Relaxed surfaces of DyBi (Fm-3m)

Miller indices refer to the conventional cell with roughly a = 6.3 Å. A slab's termination, or an adsorbate's site, needn't be the most stable one. Unless it was free, the lattice is the bulk crystal's, which may come from another functional.

A (100) slab (5 Bi and 5 Dy atoms), relaxed in r2SCAN:
10
Lattice="4.4537 0 0 0 4.4537 0 0 0 27.9371" pbc="T T F"
Bi 2.227 2.227 7.541
Dy 0 0 7.811
Bi 0 0 10.849
Dy 2.227 2.227 10.788
Dy 0 0 13.969
Bi 2.227 2.227 13.969
Bi 0 0 17.088
Dy 2.227 2.227 17.149
Dy 0 0 20.126
Bi 2.227 2.227 20.396
